Relaxed crystal structures

As2Se2S (C2/m), relaxed in r2SCAN+rVV10:
{"group": "C2/m", "cell": {"a": 13.73, "b": 3.672, "c": 9.455, "beta": 95.85}, "sites": [["As", "4i", 0.1076, 0, 0.4223], ["As", "4i", 0.2938, 0, 0.8689], ["Se", "4i", 0.2672, 0, 0.3302], ["Se", "4i", 0.4758, 0, 0.7204], ["S", "4i", 0.1431, 0, 0.9568]]}

In2Se2S (Cc), relaxed in r2SCAN+rVV10:
{"group": "Cc", "cell": {"a": 7.008, "b": 12.076, "c": 7.055, "beta": 109.49}, "sites": [["In", "4a", 0.3328, 0.4146, 0.1199], ["In", "4a", 0.3687, 0.7589, 0.1257], ["Se", "4a", 0.0171, 0.0796, 0.0122], ["S", "4a", -0.0305, 0.4205, -0.0177], ["Se", "4a", -0.0236, 0.7299, 0.0185]]}

Ga4Se3S (P3m1), relaxed in r2SCAN+rVV10:
{"group": "P3m1", "cell": {"a": 3.712, "c": 15.914}, "sites": [["Ga", "1a", 0, 0, 0.0765], ["Ga", "1a", 0, 0, 0.9238], ["Se", "1b", "1/3", "2/3", 0.1505], ["Se", "1b", "1/3", "2/3", 0.85], ["Ga", "1c", "2/3", "1/3", 0.4317], ["Ga", "1c", "2/3", "1/3", 0.5847], ["Se", "1a", 0, 0, 0.3579], ["S", "1a", 0, 0, 0.6482]]}

GaSe (P-6m2), relaxed in r2SCAN+rVV10:
{"group": "P-6m2", "cell": {"a": 3.755, "c": 16.064}, "sites": [["Ga", "2g", 0, 0, 0.0757], ["Ga", "2h", "1/3", "2/3", 0.4243], ["Se", "2g", 0, 0, 0.3523], ["Se", "2i", "2/3", "1/3", 0.1477]]}

BaSeS2 (P-421m), relaxed in r2SCAN+rVV10:
{"group": "P-42_1m", "cell": {"a": 7.051, "c": 4.088}, "sites": [["Ba", "2a", 0, 0, 0], ["Se", "2c", 0, 0.5, 0.1783], ["S", "4e", 0.1855, 0.6855, 0.4838]]}

BaSe2S (Cmm2), relaxed in r2SCAN+rVV10:
{"group": "Cmm2", "cell": {"a": 10.225, "b": 10.079, "c": 4.162}, "sites": [["Ba", "4c", 0.25, 0.25, 0], ["Se", "2a", 0, 0, 0.1907], ["S", "4d", 0.184, 0, 0.4822], ["Se", "2b", 0, 0.5, 0.8444], ["Se", "4e", 0, 0.6927, 0.5147]]}

SrSeS2 (P-421m), relaxed in r2SCAN+rVV10:
{"group": "P-42_1m", "cell": {"a": 6.872, "c": 3.885}, "sites": [["Sr", "2a", 0, 0, 0], ["Se", "2c", 0, 0.5, 0.1634], ["S", "4e", 0.1915, 0.6915, 0.4846]]}

Cd3SeS2 (Cc), relaxed in r2SCAN+rVV10:
{"group": "Cc", "cell": {"a": 7.266, "b": 12.589, "c": 7.262, "beta": 109.44}, "sites": [["Cd", "4a", 0.3729, 0.0893, 0.1136], ["Cd", "4a", 0.3887, 0.4173, 0.1262], ["Cd", "4a", 0.375, 0.744, 0.125], ["S", "4a", 0.0035, 0.0829, -0.0034], ["Se", "4a", 0.004, 0.4151, -0.0024], ["S", "4a", 0.0045, 0.7525, -0.004]]}

Cd3SeS2 (P-3m1), relaxed in r2SCAN+rVV10:
{"group": "P-3m1", "cell": {"a": 3.892, "c": 9.533}, "sites": [["Se", "1a", 0, 0, 0], ["Cd", "2d", "1/3", "2/3", 0.175], ["S", "2d", "1/3", "2/3", 0.6623], ["Cd", "1b", 0, 0, 0.5]]}
